Relaxed structures from a DFT study of Ru(cyclo[CH2CHCHCHCHCH])(CO)3 adsorbed on Ru(0001) precovered with 7.5 CO per nm²

They can include metastable forms and reference structures, such as a clean host or a free molecule. Learned potentials proposed many of the starting structures, and made any amorphous part.

A slab (C21H7O15Ru101), relaxed in rev-vdW-DF2 with the first 50 atoms held:
144
Lattice="13.5531 0 0 -6.7765 11.7373 0 0 0 25" pbc="T T F"
Ru 0 1.565 6
Ru 2.711 1.565 6
Ru 5.421 1.565 6
Ru 8.132 1.565 6
Ru 10.842 1.565 6
Ru -1.355 3.912 6
Ru 1.355 3.912 6
Ru 4.066 3.912 6
Ru 6.777 3.912 6
Ru 9.487 3.912 6
Ru -2.711 6.26 6
Ru 0 6.26 6
Ru 2.711 6.26 6
Ru 5.421 6.26 6
Ru 8.132 6.26 6
Ru -4.066 8.607 6
Ru -1.355 8.607 6
Ru 1.355 8.607 6
Ru 4.066 8.607 6
Ru 6.776 8.607 6
Ru -5.421 10.955 6
Ru -2.711 10.955 6
Ru 0 10.955 6
Ru 2.711 10.955 6
Ru 5.421 10.955 6
Ru 1.355 0.782 8.138
Ru 4.066 0.782 8.138
Ru 6.777 0.782 8.138
Ru 9.487 0.782 8.138
Ru 12.198 0.782 8.138
Ru 0 3.13 8.138
Ru 2.711 3.13 8.138
Ru 5.421 3.13 8.138
Ru 8.132 3.13 8.138
Ru 10.843 3.13 8.138
Ru -1.355 5.477 8.138
Ru 1.355 5.477 8.138
Ru 4.066 5.477 8.138
Ru 6.777 5.477 8.138
Ru 9.487 5.477 8.138
Ru -2.711 7.825 8.138
Ru 0 7.825 8.138
Ru 2.711 7.825 8.138
Ru 5.421 7.825 8.138
Ru 8.132 7.825 8.138
Ru -4.066 10.172 8.138
Ru -1.355 10.172 8.138
Ru 1.355 10.172 8.138
Ru 4.066 10.172 8.138
Ru 6.777 10.172 8.138
Ru 0.004 1.569 10.243
Ru 2.719 1.557 10.239
Ru 10.847 1.573 10.227
Ru 4.068 3.911 10.233
Ru 6.785 3.929 10.223
Ru -2.7 6.253 10.244
Ru 5.404 6.255 10.242
Ru 8.121 6.265 10.243
Ru -4.067 8.609 10.242
Ru -1.351 8.611 10.23
Ru -5.414 10.95 10.249
Ru 2.72 10.954 10.239
Ru 5.44 10.955 10.243
Ru 5.416 1.55 10.264
Ru 8.137 1.563 10.285
Ru -1.36 3.912 10.269
Ru 1.367 3.903 10.258
Ru 9.493 3.908 10.281
Ru 0.009 6.263 10.253
Ru 2.725 6.263 10.274
Ru 1.35 8.599 10.26
Ru 4.057 8.595 10.272
Ru 6.783 8.61 10.3
Ru 0.001 10.948 10.273
Ru -2.696 10.957 10.28
Ru 6.778 0.794 12.35
Ru -1.372 5.476 12.345
Ru 1.337 5.455 12.322
Ru 4.092 10.209 12.307
Ru 1.361 0.758 12.394
Ru 4.058 0.819 12.379
Ru 9.506 0.829 12.353
Ru 12.186 0.784 12.412
Ru 0.011 3.15 12.4
Ru 2.748 3.142 12.402
Ru 8.134 3.103 12.366
Ru 5.471 3.151 12.412
Ru 10.86 3.159 12.386
Ru 4.125 5.515 12.374
Ru 6.792 5.464 12.356
Ru -2.712 7.831 12.392
Ru 0.004 7.834 12.396
Ru 5.447 7.8 12.402
Ru 8.14 7.852 12.406
Ru -4.047 10.173 12.374
Ru 1.41 10.177 12.403
Ru 6.797 10.187 12.367
Ru 9.502 5.481 12.468
Ru -1.348 10.131 12.487
Ru 2.711 7.838 12.698
C 6.746 8.673 13.824
C -2.713 10.99 13.806
C 8.985 2.045 13.928
C 10.747 4.72 13.898
C 8.13 5.769 13.933
C 0.067 10.718 13.894
C 4.004 6.778 13.987
C 0.965 7.019 13.979
C 2.874 9.429 14.001
C 1.307 0.529 14.283
C 11.88 0.753 14.283
C -0.047 3.244 14.3
C 5.863 3.179 14.273
C 2.931 3.387 14.275
C -2.915 7.809 14.27
O 6.814 0.104 14.452
O 1.01 5.897 14.508
O 3.85 10.018 14.492
Ru 1.063 8.935 14.775
O 6.778 8.743 15.011
O -2.807 11.071 14.997
O 9.003 2.062 15.108
O -2.63 4.682 15.069
O 7.97 5.848 15.1
O 4.146 6.722 15.164
O 1.278 0.407 15.43
O 11.715 0.746 15.426
O 6.073 3.179 15.409
O 2.998 3.526 15.42
O -3.054 7.781 15.419
O -0.078 3.298 15.45
H -1.585 9.491 16.185
H -0.663 7.174 16.332
H 2.262 11.135 16.358
C -0.028 8.04 16.533
C -0.544 9.344 16.466
H 3.301 8.866 16.632
C 1.625 10.273 16.576
H 1.81 6.85 16.749
C 1.38 7.85 16.716
C 2.219 9.001 16.7
H -0.175 11.445 16.736
C 0.221 10.484 17.082
H 0.161 10.475 18.188

A slab (C21H7O15Ru101), relaxed in rev-vdW-DF2 with the first 50 atoms held:
144
Lattice="13.5531 0 0 -6.7765 11.7373 0 0 0 25" pbc="T T F"
Ru 0 1.565 6
Ru 2.711 1.565 6
Ru 5.421 1.565 6
Ru 8.132 1.565 6
Ru 10.842 1.565 6
Ru -1.355 3.912 6
Ru 1.355 3.912 6
Ru 4.066 3.912 6
Ru 6.777 3.912 6
Ru 9.487 3.912 6
Ru -2.711 6.26 6
Ru 0 6.26 6
Ru 2.711 6.26 6
Ru 5.421 6.26 6
Ru 8.132 6.26 6
Ru -4.066 8.607 6
Ru -1.355 8.607 6
Ru 1.355 8.607 6
Ru 4.066 8.607 6
Ru 6.776 8.607 6
Ru -5.421 10.955 6
Ru -2.711 10.955 6
Ru 0 10.955 6
Ru 2.711 10.955 6
Ru 5.421 10.955 6
Ru 1.355 0.782 8.138
Ru 4.066 0.782 8.138
Ru 6.777 0.782 8.138
Ru 9.487 0.782 8.138
Ru 12.198 0.782 8.138
Ru 0 3.13 8.138
Ru 2.711 3.13 8.138
Ru 5.421 3.13 8.138
Ru 8.132 3.13 8.138
Ru 10.843 3.13 8.138
Ru -1.355 5.477 8.138
Ru 1.355 5.477 8.138
Ru 4.066 5.477 8.138
Ru 6.777 5.477 8.138
Ru 9.487 5.477 8.138
Ru -2.711 7.825 8.138
Ru 0 7.825 8.138
Ru 2.711 7.825 8.138
Ru 5.421 7.825 8.138
Ru 8.132 7.825 8.138
Ru -4.066 10.172 8.138
Ru -1.355 10.172 8.138
Ru 1.355 10.172 8.138
Ru 4.066 10.172 8.138
Ru 6.777 10.172 8.138
Ru 2.72 1.582 10.235
Ru 5.419 1.551 10.25
Ru -1.347 3.918 10.246
Ru 1.353 3.902 10.238
Ru 4.05 3.927 10.248
Ru 6.799 3.904 10.247
Ru 9.477 3.911 10.244
Ru -2.706 6.255 10.242
Ru 8.126 6.269 10.25
Ru 0.004 10.959 10.239
Ru -0.005 1.554 10.265
Ru 8.132 1.574 10.296
Ru 10.836 1.567 10.265
Ru -0.006 6.263 10.26
Ru 2.714 6.261 10.275
Ru 5.418 6.255 10.256
Ru -4.058 8.602 10.27
Ru -1.341 8.593 10.257
Ru 1.344 8.598 10.259
Ru 4.084 8.619 10.256
Ru 6.774 8.616 10.284
Ru 5.407 10.947 10.257
Ru -5.426 10.962 10.267
Ru -2.712 10.958 10.283
Ru 2.738 10.954 10.293
Ru 12.195 0.833 12.335
Ru 2.726 3.123 12.309
Ru 4.085 5.457 12.305
Ru 2.674 7.812 12.322
Ru 8.145 7.81 12.335
Ru -4.068 10.14 12.318
Ru 1.424 0.787 12.415
Ru 4.101 0.771 12.375
Ru 6.767 0.777 12.396
Ru 9.495 0.787 12.377
Ru 0.026 3.11 12.397
Ru 5.382 3.132 12.393
Ru 8.13 3.132 12.396
Ru 10.825 3.14 12.387
Ru -1.325 5.491 12.401
Ru 1.406 5.473 12.41
Ru 6.762 5.465 12.425
Ru 9.484 5.527 12.419
Ru -2.697 7.819 12.361
Ru 0.01 7.837 12.373
Ru 5.452 7.786 12.416
Ru 1.371 10.167 12.394
Ru -1.342 10.191 12.456
Ru 6.817 10.151 12.454
Ru 4.066 10.195 12.565
C 7.988 1.608 13.823
C 4.125 8.402 13.849
C -1.464 8.718 13.85
C 5.231 11.18 13.958
C -1.607 11.532 13.96
C 7.679 9.456 14.097
C 1.943 0.676 14.23
C 4.845 2.949 14.212
C 2.021 5.314 14.2
C 9.491 6.006 14.247
C 0.135 2.938 14.286
C 10.667 3.156 14.284
C 6.618 5.304 14.294
C -1.053 5.639 14.278
C 1.439 10.2 14.292
O 3.154 7.848 14.428
O 12.042 0.575 14.485
O -4.737 9.443 14.549
Ru 5.709 9.399 14.81
O 8.097 1.594 15.01
O -1.441 8.546 15.026
O -1.615 11.662 15.133
O 4.562 2.872 15.333
O 2.346 5.215 15.31
O 2.189 0.604 15.362
O 0.193 2.856 15.436
O 10.591 3.164 15.435
O 6.539 5.209 15.449
O -0.923 5.712 15.423
O 9.488 6.283 15.375
O 1.474 10.218 15.447
H 4.964 6.987 16.293
H 7.433 7.336 16.267
C 5.391 7.962 16.534
C 6.777 8.167 16.528
H -6.628 11.51 16.539
H 3.438 8.956 16.677
C 4.519 9.086 16.693
C 5.096 10.388 16.733
C 6.496 10.517 16.684
H 4.445 11.262 16.655
H -5.151 9.534 16.886
C 7.359 9.39 17.192
H 7.348 9.308 18.296

A slab (C21H7O15Ru101), relaxed in rev-vdW-DF2 with the first 50 atoms held:
144
Lattice="13.5531 0 0 -6.7765 11.7373 0 0 0 25" pbc="T T F"
Ru 0 1.565 6
Ru 2.711 1.565 6
Ru 5.421 1.565 6
Ru 8.132 1.565 6
Ru 10.842 1.565 6
Ru -1.355 3.912 6
Ru 1.355 3.912 6
Ru 4.066 3.912 6
Ru 6.777 3.912 6
Ru 9.487 3.912 6
Ru -2.711 6.26 6
Ru 0 6.26 6
Ru 2.711 6.26 6
Ru 5.421 6.26 6
Ru 8.132 6.26 6
Ru -4.066 8.607 6
Ru -1.355 8.607 6
Ru 1.355 8.607 6
Ru 4.066 8.607 6
Ru 6.776 8.607 6
Ru -5.421 10.955 6
Ru -2.711 10.955 6
Ru 0 10.955 6
Ru 2.711 10.955 6
Ru 5.421 10.955 6
Ru 1.355 0.782 8.138
Ru 4.066 0.782 8.138
Ru 6.777 0.782 8.138
Ru 9.487 0.782 8.138
Ru 12.198 0.782 8.138
Ru 0 3.13 8.138
Ru 2.711 3.13 8.138
Ru 5.421 3.13 8.138
Ru 8.132 3.13 8.138
Ru 10.843 3.13 8.138
Ru -1.355 5.477 8.138
Ru 1.355 5.477 8.138
Ru 4.066 5.477 8.138
Ru 6.777 5.477 8.138
Ru 9.487 5.477 8.138
Ru -2.711 7.825 8.138
Ru 0 7.825 8.138
Ru 2.711 7.825 8.138
Ru 5.421 7.825 8.138
Ru 8.132 7.825 8.138
Ru -4.066 10.172 8.138
Ru -1.355 10.172 8.138
Ru 1.355 10.172 8.138
Ru 4.066 10.172 8.138
Ru 6.777 10.172 8.138
Ru 2.721 1.564 10.242
Ru 1.355 3.906 10.238
Ru 4.081 3.923 10.247
Ru -2.703 6.261 10.25
Ru -0.007 6.259 10.248
Ru 8.137 6.275 10.25
Ru -4.085 8.599 10.231
Ru 5.413 10.97 10.217
Ru 5.447 1.549 10.293
Ru 0.01 1.568 10.251
Ru 8.13 1.559 10.26
Ru 10.873 1.569 10.262
Ru -1.343 3.911 10.286
Ru 6.776 3.913 10.253
Ru 9.486 3.91 10.256
Ru 2.72 6.251 10.266
Ru 5.417 6.265 10.258
Ru -1.354 8.603 10.279
Ru 1.354 8.591 10.25
Ru 4.077 8.624 10.282
Ru 6.779 8.595 10.267
Ru 2.71 10.948 10.261
Ru -5.426 10.959 10.254
Ru -2.719 10.957 10.267
Ru 0.019 10.982 10.259
Ru 4.043 0.772 12.346
Ru 10.826 3.127 12.347
Ru 8.146 3.165 12.319
Ru 2.703 7.821 12.332
Ru 5.445 7.821 12.32
Ru -1.376 10.178 12.327
Ru 12.153 0.732 12.354
Ru 1.387 0.764 12.44
Ru 9.567 0.791 12.387
Ru 2.71 3.128 12.383
Ru 5.418 3.099 12.408
Ru -1.35 5.47 12.402
Ru 1.34 5.498 12.411
Ru 4.073 5.503 12.417
Ru 6.791 5.515 12.408
Ru 9.503 5.477 12.389
Ru -0.026 7.789 12.359
Ru 8.122 7.82 12.366
Ru 1.33 10.148 12.391
Ru 6.712 10.135 12.398
Ru -4.084 10.194 12.417
Ru 4.029 10.191 12.422
Ru 0.009 3.103 12.471
Ru -2.692 7.82 12.453
Ru 6.788 0.769 12.569
C 0.043 1.43 13.835
C -1.298 3.93 13.832
C -4.014 8.692 13.849
C 8.446 1.6 13.868
C 2.719 9.629 13.914
C -0.123 10.936 13.945
C -4.177 11.592 13.938
C -1.402 7.544 13.972
C 5.484 2.616 14.242
C 6.419 9.844 14.248
C 2.537 3.095 14.281
C 6.874 5.512 14.303
C 9.706 5.536 14.283
C 1.145 5.755 14.284
C 4.053 5.786 14.294
O 8.441 2.724 14.431
O 2.76 8.514 14.479
O -1.125 10.405 14.47
Ru 1.699 11.423 14.724
O -0.229 1.277 14.986
O -1.488 3.873 15.007
O -4.229 8.579 15.013
O -1.253 7.546 15.142
O -3.997 11.712 15.099
O 5.501 2.398 15.383
O 2.447 3.062 15.43
O 9.825 5.576 15.427
O 1.04 5.895 15.424
O 4.038 5.958 15.437
O 6.272 9.665 15.385
O 6.912 5.492 15.457
H 4.463 11.103 16.012
H 10.173 1.606 16.125
C 3.423 11.178 16.331
C 9.605 0.709 16.386
H 0.719 9.212 16.436
C 8.199 0.815 16.642
C 1.315 10.117 16.583
H 7.715 1.79 16.675
H 3.193 9.064 16.687
H -0.438 11.42 16.689
C 0.652 11.354 16.703
C 2.758 10.013 17.019
H 2.874 10.063 18.119

A slab (C21H7O15Ru101), relaxed in rev-vdW-DF2 with the first 50 atoms held:
144
Lattice="13.5531 0 0 -6.7765 11.7373 0 0 0 25" pbc="T T F"
Ru 0 1.565 6
Ru 2.711 1.565 6
Ru 5.421 1.565 6
Ru 8.132 1.565 6
Ru 10.842 1.565 6
Ru -1.355 3.912 6
Ru 1.355 3.912 6
Ru 4.066 3.912 6
Ru 6.777 3.912 6
Ru 9.487 3.912 6
Ru -2.711 6.26 6
Ru 0 6.26 6
Ru 2.711 6.26 6
Ru 5.421 6.26 6
Ru 8.132 6.26 6
Ru -4.066 8.607 6
Ru -1.355 8.607 6
Ru 1.355 8.607 6
Ru 4.066 8.607 6
Ru 6.776 8.607 6
Ru -5.421 10.955 6
Ru -2.711 10.955 6
Ru 0 10.955 6
Ru 2.711 10.955 6
Ru 5.421 10.955 6
Ru 1.355 0.782 8.138
Ru 4.066 0.782 8.138
Ru 6.777 0.782 8.138
Ru 9.487 0.782 8.138
Ru 12.198 0.782 8.138
Ru 0 3.13 8.138
Ru 2.711 3.13 8.138
Ru 5.421 3.13 8.138
Ru 8.132 3.13 8.138
Ru 10.843 3.13 8.138
Ru -1.355 5.477 8.138
Ru 1.355 5.477 8.138
Ru 4.066 5.477 8.138
Ru 6.777 5.477 8.138
Ru 9.487 5.477 8.138
Ru -2.711 7.825 8.138
Ru 0 7.825 8.138
Ru 2.711 7.825 8.138
Ru 5.421 7.825 8.138
Ru 8.132 7.825 8.138
Ru -4.066 10.172 8.138
Ru -1.355 10.172 8.138
Ru 1.355 10.172 8.138
Ru 4.066 10.172 8.138
Ru 6.777 10.172 8.138
Ru 0.015 1.563 10.236
Ru 8.148 1.565 10.233
Ru -1.356 3.923 10.243
Ru 2.718 6.256 10.243
Ru 5.419 6.259 10.229
Ru 8.142 6.266 10.239
Ru 6.772 8.599 10.249
Ru -0.014 10.955 10.235
Ru 2.716 10.963 10.248
Ru 5.424 10.957 10.229
Ru 2.724 1.555 10.296
Ru 5.412 1.552 10.261
Ru 10.86 1.56 10.26
Ru 1.365 3.909 10.251
Ru 4.055 3.914 10.284
Ru 6.776 3.911 10.263
Ru 9.475 3.911 10.264
Ru -2.717 6.238 10.255
Ru -0.012 6.253 10.277
Ru -4.072 8.615 10.256
Ru -1.349 8.604 10.262
Ru 1.354 8.618 10.295
Ru 4.059 8.615 10.274
Ru -5.411 10.963 10.26
Ru -2.711 10.961 10.259
Ru 5.449 3.146 12.33
Ru 8.143 3.107 12.299
Ru -1.374 5.466 12.32
Ru 9.475 5.47 12.316
Ru -0.017 7.81 12.347
Ru -4.104 10.136 12.336
Ru 1.315 0.776 12.371
Ru 6.856 0.775 12.381
Ru 9.437 0.78 12.363
Ru 12.163 0.773 12.385
Ru -0.029 3.118 12.389
Ru 10.797 3.175 12.444
Ru 6.8 5.44 12.41
Ru 1.324 5.502 12.441
Ru 4.037 5.483 12.371
Ru -2.711 7.763 12.395
Ru 2.725 7.814 12.357
Ru 5.39 7.789 12.405
Ru 8.129 7.821 12.388
Ru -1.373 10.149 12.398
Ru 4.023 10.154 12.374
Ru 6.747 10.197 12.401
Ru 2.689 3.145 12.478
Ru 1.337 10.185 12.514
Ru 4.071 0.751 12.635
C 10.971 0.659 13.944
C 2.634 1.621 13.902
C 5.702 1.565 13.86
C 2.757 9.498 13.881
C -2.784 10.823 13.947
C 3.417 4.354 13.98
C -0.008 9.62 13.959
C 10.37 3.672 14.226
C -2.549 7.317 14.23
C -0.203 2.896 14.276
C 7.06 5.128 14.262
C 0.926 5.749 14.284
C 5.129 7.498 14.267
C 8.121 7.921 14.289
C 6.677 10.594 14.261
O 5.726 2.686 14.426
O 0.007 8.511 14.521
O -3.76 10.256 14.481
Ru -0.997 11.41 14.74
O 10.712 0.635 15.095
O 2.44 1.514 15.076
O 3.538 4.414 15.15
O 2.835 9.341 15.059
O 10.154 3.907 15.343
O -0.294 2.784 15.421
O 7.216 4.958 15.396
O 0.725 5.858 15.416
O -2.464 7.06 15.359
O 5 7.351 15.406
O 8.123 7.97 15.441
O 6.658 10.783 15.402
H 1.756 11.236 16.046
H 7.359 1.691 16.123
C 6.835 0.772 16.396
C 0.713 11.27 16.364
H -1.896 9.187 16.514
C 5.422 0.82 16.629
H 4.889 1.772 16.625
C -1.345 10.121 16.638
H 0.58 9.155 16.733
H -3.158 11.341 16.678
C -2.066 11.326 16.713
C 0.103 10.085 17.064
H 0.225 10.145 18.164
